Relaxed structures: Pnma BaH2(011) on P42/mnm MgF2(110)

1 cell of BaH2(011) on 3 of MgF2(110), with [100] along [1-10]; the film is strained by +2.6% and −3.9% in the plane and +0.4% along its normal. The learned potential PET-MAD placed the film on the substrate, for up to three pairs of terminations. DFT then relaxed up to 6 Å on each side of the interface, with the rest of the substrate held and the rest of the film rigid, and the same atoms of each slab alone.

The interface (20 Ba, 72 F, 40 H and 36 Mg atoms), relaxed in r2SCAN+rVV10:
168
Lattice="0 6.4861 0 -9.08 0 0 0 0 50.4" pbc="T T F"
F -6.056 0.006 6.81
F -3.029 0.006 6.81
F -0.003 0.006 6.81
Mg -7.568 0.001 7.96
Mg -4.542 0.001 7.96
Mg -1.515 0.001 7.96
F -7.565 2.018 8.008
F -4.538 2.018 8.008
F -1.512 2.018 8.008
F -7.565 4.469 7.997
F -4.538 4.469 7.997
F -1.511 4.469 7.997
Mg -9.078 3.244 8.215
Mg -6.052 3.244 8.215
Mg -3.025 3.244 8.215
F -6.055 6.482 9.366
F -3.029 6.482 9.366
F -0.002 6.482 9.366
F -6.053 3.248 10.123
F -3.027 3.248 10.123
F 0 3.248 10.123
Mg -6.053 0 11.339
Mg -3.026 0 11.339
Mg 0 0 11.339
F -7.566 1.288 11.372
F -4.54 1.288 11.372
F -1.513 1.288 11.372
Mg -7.567 3.245 11.42
Mg -4.54 3.245 11.42
Mg -1.513 3.245 11.42
F -7.566 5.201 11.377
F -4.539 5.201 11.377
F -1.513 5.201 11.377
F -6.053 3.243 12.67
F -3.027 3.243 12.67
F 0 3.243 12.67
F -6.053 0 13.354
F -3.027 0 13.354
F 0 0 13.354
Mg -7.567 0 14.633
Mg -4.54 0 14.633
Mg -1.513 0 14.633
F -7.567 1.963 14.633
F -4.54 1.963 14.633
F -1.513 1.963 14.633
Mg -6.053 3.243 14.633
Mg -3.027 3.243 14.633
Mg 0 3.243 14.633
F -7.567 4.523 14.633
F -4.54 4.523 14.633
F -1.513 4.523 14.633
F -6.053 0 15.913
F -3.027 0 15.913
F 0 0 15.913
F -6.053 3.243 16.597
F -3.027 3.243 16.597
F 0 3.243 16.597
Mg -6.053 0 17.876
Mg -3.027 0 17.876
Mg 0 0 17.876
F -7.567 1.28 17.876
F -4.54 1.28 17.876
F -1.513 1.28 17.876
Mg -7.567 3.243 17.876
Mg -4.54 3.243 17.876
Mg -1.513 3.243 17.876
F -7.567 5.206 17.876
F -4.54 5.206 17.876
F -1.513 5.206 17.876
F -6.053 3.243 19.156
F -3.027 3.243 19.156
F 0 3.243 19.156
F -6.053 0 19.84
F -3.027 0 19.84
F 0 0 19.84
Mg -7.561 0.008 21.14
Mg -4.545 0.012 21.139
Mg -1.513 0.005 21.139
F -7.569 1.968 21.101
F -4.54 1.968 21.084
F -1.51 1.967 21.116
Mg -9.078 3.248 21.106
Mg -6.049 3.235 21.123
Mg -3.031 3.242 21.118
F -7.552 4.528 21.149
F -1.518 4.525 21.139
F -4.548 4.532 21.155
F -3.037 0.045 22.425
F -9.068 6.483 22.425
F -6.054 0.091 22.45
F -6.038 3.146 23.1
F -9.06 3.19 23.06
F -3.059 3.167 23.077
F -1.541 5.109 24.213
Mg -7.561 3.236 24.332
Mg -1.51 3.16 24.314
F -7.491 5.173 24.287
F -4.588 5.212 24.326
F -1.442 1.207 24.435
Mg -4.542 3.284 24.404
Mg -0.016 6.304 24.412
Mg -3.01 6.426 24.404
Mg -6.058 0.038 24.465
F -7.67 1.256 24.528
F -4.514 1.305 24.522
F -2.948 3.228 25.637
F -0.017 3.306 25.627
F -6.123 3.206 25.72
H -2.953 6.328 26.222
H -6.139 0.207 26.405
H -9.024 5.931 26.36
Ba -8.331 1.602 27.353
Ba -4.111 1.697 27.459
H -4.284 4.197 27.682
Ba -1.986 4.893 28.012
Ba -6.545 4.827 28.174
H -1.639 1.114 28.291
H -6.304 2.292 28.565
H -8.931 3.504 29.202
H -4.554 6.33 29.422
H -8.026 0.177 29.747
H -3.429 2.962 29.906
H -1.679 5.476 30.603
H -6.231 4.253 30.709
Ba -1.374 1.574 30.872
Ba -5.89 1.66 30.978
Ba -8.515 4.818 31.838
Ba -3.97 4.899 31.841
H -3.634 0.969 32.017
H -8.186 2.244 32.02
H -6.39 6.279 32.949
H -1.863 3.436 32.956
H -0.909 0.185 33.428
H -5.444 3.028 33.418
H -8.199 4.223 34.355
H -3.666 5.497 34.357
Ba -3.332 1.569 34.532
Ba -7.869 1.652 34.535
Ba -1.411 4.818 35.502
Ba -5.946 4.899 35.506
H -5.61 0.969 35.682
H -1.081 2.244 35.685
H -3.838 3.436 36.621
H -8.366 6.279 36.614
H -2.884 0.185 37.093
H -7.419 3.028 37.083
H -1.095 4.223 38.02
H -5.642 5.497 38.021
Ba -5.308 1.569 38.196
Ba -0.764 1.652 38.2
Ba -3.379 4.774 39.178
Ba -7.913 4.937 39.181
H -7.597 1.042 39.345
H -3.059 2.182 39.34
H -5.794 3.482 40.272
H -1.256 6.222 40.274
H -4.888 0.089 40.724
H -0.343 3.128 40.722
H -3.05 4.071 41.735
H -7.588 5.635 41.738
Ba -2.821 1.52 41.862
Ba -7.36 1.704 41.867
Ba -5.311 4.78 42.856
Ba -0.773 4.93 42.857
H -0.531 1.002 43.014
H -5.066 2.217 43.014
H -7.661 3.713 43.645
H -3.126 6.002 43.64

The strained slab of Pnma BaH2(011) alone (20 Ba and 40 H atoms), relaxed in r2SCAN+rVV10:
60
Lattice="0 6.4861 0 -9.08 0 0 0 0 30.72" pbc="T T F"
H -6.151 0.482 6.786
H -1.611 2.743 6.784
H -4.204 4.258 7.362
H -8.744 5.45 7.362
Ba -8.496 1.54 7.556
Ba -3.956 1.684 7.555
Ba -1.905 4.758 8.523
Ba -6.444 4.953 8.523
H -1.697 0.839 8.649
H -6.238 2.385 8.65
H -8.932 3.334 9.669
H -4.39 6.376 9.669
H -8.035 0.231 10.088
H -3.493 2.99 10.089
H -6.213 4.295 11.037
H -1.673 5.414 11.036
Ba -1.379 1.53 11.2
Ba -5.916 1.69 11.202
Ba -8.517 4.815 12.18
Ba -3.972 4.896 12.183
H -3.636 0.966 12.36
H -8.188 2.241 12.362
H -1.865 3.433 13.298
H -6.392 6.276 13.291
H -0.911 0.182 13.77
H -5.445 3.025 13.76
H -8.201 4.22 14.697
H -3.668 5.494 14.699
Ba -7.87 1.649 14.877
Ba -3.334 1.566 14.874
Ba -1.413 4.815 15.845
Ba -5.947 4.896 15.848
H -5.612 0.966 16.024
H -1.083 2.241 16.027
H -3.84 3.433 16.963
H -8.367 6.276 16.956
H -2.886 0.182 17.435
H -7.421 3.025 17.425
H -1.096 4.22 18.362
H -5.644 5.494 18.363
Ba -5.31 1.566 18.538
Ba -0.766 1.649 18.542
Ba -3.381 4.771 19.52
Ba -7.915 4.934 19.523
H -7.599 1.038 19.687
H -3.061 2.179 19.682
H -5.796 3.479 20.614
H -1.258 6.219 20.616
H -4.889 0.086 21.066
H -0.345 3.125 21.064
H -3.052 4.067 22.077
H -7.589 5.632 22.08
Ba -2.822 1.517 22.204
Ba -7.362 1.701 22.209
Ba -5.313 4.777 23.198
Ba -0.775 4.927 23.199
H -0.533 0.999 23.356
H -5.068 2.214 23.356
H -7.662 3.709 23.987
H -3.128 5.998 23.982
